Relaxed structures: F-43m ScPtSb(100) on Pm-3m BaSnO3(100)

4 cells of ScPtSb(100) on 5 of BaSnO3(100), with [01-1] along [012]; the film is strained by +2.9% and +2.9% in the plane and −2.6% along its normal. The learned potential PET-MAD placed the film on the substrate, for up to three pairs of terminations. DFT then relaxed up to 6 Å on each side of the interface, with the rest of the substrate held and the rest of the film rigid, and the same atoms of each slab alone.

The interface (25 Ba, 75 O, 28 Pt, 28 Sb, 28 Sc and 25 Sn atoms), relaxed in r2SCAN+rVV10:
209
Lattice="4.1233 8.2465 0 -8.2465 4.1233 0 0 0 56" pbc="T T F"
O -2.065 2.06 7.607
O -6.188 6.183 7.607
O -2.065 6.183 7.607
O 2.059 6.183 7.607
O -2.065 10.307 7.607
Ba -8.245 4.122 7.731
Ba -4.122 4.122 7.731
Ba 0.001 4.122 7.731
Ba -4.122 8.245 7.731
Ba 0.001 8.245 7.731
Sn -2.063 2.059 9.646
Sn -6.186 6.183 9.646
Sn -2.063 6.183 9.646
Sn 2.061 6.183 9.646
Sn -2.063 10.306 9.646
O 0 2.06 9.668
O -6.184 4.122 9.668
O -2.061 4.122 9.668
O -4.123 6.183 9.668
O 0 6.183 9.668
O -6.184 8.245 9.668
O -2.061 8.245 9.668
O 2.062 8.245 9.668
O -4.123 10.307 9.668
O 0 10.307 9.668
O -2.063 2.062 11.717
Ba -4.126 4.12 11.746
Ba -0.003 4.12 11.746
O -6.186 6.185 11.717
O -2.063 6.185 11.717
O 2.061 6.185 11.717
Ba -4.126 8.244 11.746
Ba -0.002 8.244 11.746
Ba 4.121 8.244 11.746
O -2.063 10.309 11.717
O -4.123 2.062 13.78
Sn -2.062 2.062 13.78
O 0 2.062 13.78
O -6.185 4.123 13.78
O -2.062 4.123 13.78
O 2.062 4.123 13.78
Sn -6.185 6.185 13.78
O -4.123 6.185 13.78
Sn -2.062 6.185 13.78
O 0 6.185 13.78
Sn 2.062 6.185 13.78
O -2.062 8.247 13.78
O 2.062 8.246 13.78
O -4.123 10.308 13.78
Sn -2.062 10.308 13.78
Ba 0 0 15.842
O -2.062 2.062 15.842
Ba -4.123 4.123 15.842
Ba 0 4.123 15.842
O -6.185 6.185 15.842
O -2.062 6.185 15.842
O 2.062 6.185 15.842
Ba -4.123 8.246 15.842
Ba 0 8.246 15.842
O -2.062 10.308 15.842
O -4.123 2.062 17.904
Sn -2.062 2.062 17.904
O 0 2.062 17.904
O -6.185 4.123 17.904
O -2.062 4.123 17.904
O 2.062 4.123 17.904
Sn -6.185 6.185 17.904
O -4.123 6.185 17.904
Sn -2.062 6.185 17.904
O 0 6.185 17.904
Sn 2.062 6.185 17.904
O -2.062 8.247 17.904
O 2.062 8.246 17.904
O -4.123 10.308 17.904
Sn -2.062 10.308 17.904
Ba 0 0 19.965
O -2.062 2.062 19.965
Ba -4.123 4.123 19.965
Ba 0 4.123 19.965
O -6.185 6.185 19.965
O -2.062 6.185 19.965
O 2.062 6.185 19.965
Ba -4.123 8.246 19.965
Ba 0 8.246 19.965
O -2.062 10.308 19.965
O 0.025 2.028 21.949
Sn -2.069 2.062 21.994
O -2.056 4.161 21.96
Sn -2.047 6.2 22.018
O 0.013 6.195 22.037
Sn 2.071 6.181 22.02
O -6.171 8.245 21.979
O -2.093 8.246 22.017
O 2.041 8.22 22.016
O -4.115 10.338 22.036
O -0.045 10.293 22.016
O -6.146 4.102 22.132
Sn -6.171 6.166 22.054
O -4.112 6.191 22.068
Sn -2.082 10.303 22.053
Ba -0.018 4.015 23.908
O -2.061 2.135 23.956
Ba -4.188 8.223 24.006
Ba 0.06 8.344 24.017
Ba -0.047 0.155 24.111
Ba -4.034 4.078 24.078
O 2.155 6.021 24.104
O -1.978 6.216 24.117
O -6.261 6.31 24.14
O -2.128 10.064 24.236
O -6.215 4.152 25.752
O 1.981 8.117 25.777
O -4.004 6.338 25.873
O -3.99 2.218 26.103
O -0.089 5.782 26.054
Sn 2.003 6.14 26.126
Sn -2.044 6.37 26.145
O -0.492 2.402 26.216
O 1.83 4.056 26.33
Sn -1.948 10.45 26.256
Sn -5.951 6.081 26.38
O -1.498 8.244 26.747
O -4.173 10.307 26.713
Sn -2.24 1.542 26.851
Sc -0.052 4.036 27.231
O -2.115 4.666 27.297
Sc -0.886 8.51 28.737
Sc -4.481 10.457 28.733
Sc -3.117 4.683 28.998
Sb -5.8 3.204 29.076
Pt -5.778 5.899 29.057
Sb -3.774 7.626 29.13
Pt 1.875 8.409 29.116
Sb 0.774 5.999 29.283
Sb -0.902 2.334 29.503
Pt -3.708 2.36 30.613
Pt -7.844 4.332 30.626
Pt -1.689 6.482 30.571
Pt -5.739 8.535 30.706
Sc -1.666 1.253 32.128
Sc -5.758 3.338 32.132
Sb -2.673 4.394 32.119
Sb -6.763 6.433 32.099
Sb -0.595 8.517 32.082
Sb -4.723 10.573 32.119
Sc 0.384 5.395 32.169
Sc -3.707 7.444 32.154
Pt -0.612 3.333 33.677
Pt -4.735 5.394 33.677
Pt 1.45 7.456 33.677
Pt -2.674 9.517 33.677
Sb -1.643 1.271 35.22
Sb -5.766 3.333 35.22
Sc -2.674 4.363 35.22
Sb 0.419 5.394 35.22
Sc -6.797 6.425 35.22
Sb -3.704 7.456 35.22
Sc -0.612 8.487 35.22
Sc -4.735 10.548 35.22
Pt -3.704 2.302 36.762
Pt -7.828 4.363 36.762
Pt -1.643 6.425 36.762
Pt -5.766 8.487 36.762
Sc -1.643 1.271 38.305
Sc -5.766 3.333 38.305
Sb -2.674 4.363 38.305
Sc 0.419 5.394 38.305
Sb -6.797 6.425 38.305
Sc -3.704 7.456 38.305
Sb -0.612 8.487 38.305
Sb -4.735 10.548 38.305
Pt -0.612 3.333 39.847
Pt -4.735 5.394 39.847
Pt 1.45 7.456 39.847
Pt -2.674 9.517 39.847
Sb -1.643 1.271 41.39
Sb -5.766 3.333 41.39
Sc -2.674 4.363 41.39
Sb 0.419 5.394 41.39
Sc -6.797 6.425 41.39
Sb -3.704 7.456 41.39
Sc -0.612 8.487 41.39
Sc -4.735 10.548 41.39
Pt -3.704 2.302 42.932
Pt -7.828 4.363 42.932
Pt -1.643 6.425 42.932
Pt -5.766 8.487 42.932
Sb -2.668 4.365 44.447
Sb -6.793 6.423 44.447
Sb -0.608 8.485 44.447
Sb -4.729 10.55 44.447
Sc -1.642 1.275 44.48
Sc -5.759 3.334 44.48
Sc 0.426 5.396 44.48
Sc -3.704 7.46 44.48
Pt -0.61 3.337 45.993
Pt -4.73 5.397 45.995
Pt 1.455 7.459 45.995
Pt -2.671 9.522 45.993
Sc -2.686 4.324 47.465
Sc -6.769 6.47 47.46
Sc -0.584 8.532 47.46
Sc -4.748 10.509 47.465
Sb -1.777 1.346 47.655
Sb -5.612 3.263 47.651
Sb 0.573 5.325 47.651
Sb -3.838 7.531 47.655
Pt -7.82 4.369 48.54
Pt -1.635 6.431 48.54

The strained slab of F-43m ScPtSb(100) alone (28 Pt, 28 Sb and 28 Sc atoms), relaxed in r2SCAN+rVV10:
84
Lattice="4.1233 8.2465 0 -8.2465 4.1233 0 0 0 33.6" pbc="T T F"
Pt -4.732 5.356 6.575
Pt 1.453 7.418 6.574
Sb -1.564 1.383 7.445
Sb -5.836 3.146 7.445
Sb 0.349 5.208 7.446
Sb -3.626 7.568 7.445
Sc -2.622 4.303 7.628
Sc -6.84 6.413 7.627
Sc -0.656 8.475 7.627
Sc -4.684 10.489 7.627
Pt -3.7 2.265 9.136
Pt -7.823 4.326 9.136
Pt -1.638 6.388 9.136
Pt -5.761 8.45 9.136
Sc -1.639 1.232 10.606
Sc -5.759 3.299 10.607
Sc 0.426 5.361 10.607
Sc -3.701 7.416 10.606
Sb -2.67 4.327 10.651
Sb -6.789 6.387 10.651
Sb -0.604 8.449 10.651
Sb -4.732 10.512 10.651
Pt -0.606 3.296 12.173
Pt -4.729 5.358 12.173
Pt 1.456 7.419 12.173
Pt -2.667 9.481 12.173
Sb -1.637 1.234 13.715
Sb -5.76 3.296 13.715
Sc -2.667 4.327 13.715
Sb 0.425 5.358 13.715
Sc -6.791 6.388 13.715
Sb -3.698 7.419 13.715
Sc -0.606 8.45 13.715
Sc -4.729 10.512 13.715
Pt -3.698 2.265 15.258
Pt -7.821 4.327 15.258
Pt -1.637 6.388 15.258
Pt -5.76 8.45 15.258
Sc -1.637 1.234 16.8
Sc -5.76 3.296 16.8
Sb -2.667 4.327 16.8
Sc 0.425 5.358 16.8
Sb -6.791 6.388 16.8
Sc -3.698 7.419 16.8
Sb -0.606 8.45 16.8
Sb -4.729 10.512 16.8
Pt -0.606 3.296 18.343
Pt -4.729 5.358 18.343
Pt 1.456 7.419 18.343
Pt -2.667 9.481 18.343
Sb -1.637 1.234 19.886
Sb -5.76 3.296 19.886
Sc -2.667 4.327 19.886
Sb 0.425 5.358 19.886
Sc -6.791 6.388 19.886
Sb -3.698 7.419 19.886
Sc -0.606 8.45 19.886
Sc -4.729 10.512 19.886
Pt -3.698 2.265 21.428
Pt -7.821 4.327 21.428
Pt -1.637 6.388 21.428
Pt -5.76 8.45 21.428
Sb -2.661 4.329 22.943
Sb -6.786 6.387 22.942
Sb -0.601 8.448 22.942
Sb -4.723 10.514 22.943
Sc -1.636 1.238 22.976
Sc -5.753 3.298 22.975
Sc 0.432 5.36 22.975
Sc -3.698 7.423 22.976
Pt -0.603 3.3 24.489
Pt -4.724 5.361 24.491
Pt 1.461 7.423 24.491
Pt -2.665 9.485 24.489
Sc -2.68 4.287 25.96
Sc -6.763 6.434 25.956
Sc -0.578 8.495 25.956
Sc -4.741 10.472 25.96
Sb -5.606 3.227 26.146
Sb 0.579 5.288 26.146
Sb -1.77 1.309 26.15
Sb -3.832 7.494 26.15
Pt -7.814 4.333 27.036
Pt -1.629 6.395 27.036
